Relaxed point defects in MgTe4Li6 (P63mc)

Each is one defect in a periodic cell, named by the atoms that it adds and removes. Nearby atoms may have rearranged, and its site needn't be the most stable one. Unless it was free, the lattice is the bulk crystal's, which may come from another functional.

One interstitial H atom (HLi12Mg2Te8, net moment 0.4 μB), relaxed in r2SCAN with the lattice free:
23
Lattice="-0.298 0.0986 -7.4406 -4.5234 -8.1535 -0.0891 -9.1261 0.0491 -0.3869" pbc="T T T"
Li -9.683 -2.218 -7.784
Te -4.483 -5.14 -6.965
Li -11.486 -6.807 -6.895
Te -8.847 -4.783 -6.826
Te -7.28 -1.58 -6.7
Te -2.875 -0.994 -6.631
Mg -4.89 -2.662 -5.842
Li -8.776 -7.14 -5.114
Li -10.877 -4.279 -5.036
Li -7.571 -4.252 -4.332
Li -4.669 -5.587 -4.062
Te -11.359 -6.757 -4.004
Li -7.408 -1.25 -3.835
Li -2.431 -1.19 -3.761
Te -4.958 -2.714 -3.09
Te -7.016 -6.663 -3.011
Te -9.631 -2.915 -2.998
Mg -9.521 -5.746 -2.051
Li -2.956 -3.338 -1.218
Li -6.334 -3.964 -1.027
Li -4.886 -0.649 -1.045
H -10.07 -7.125 -0.886
Li -6.434 -6.77 -0.271
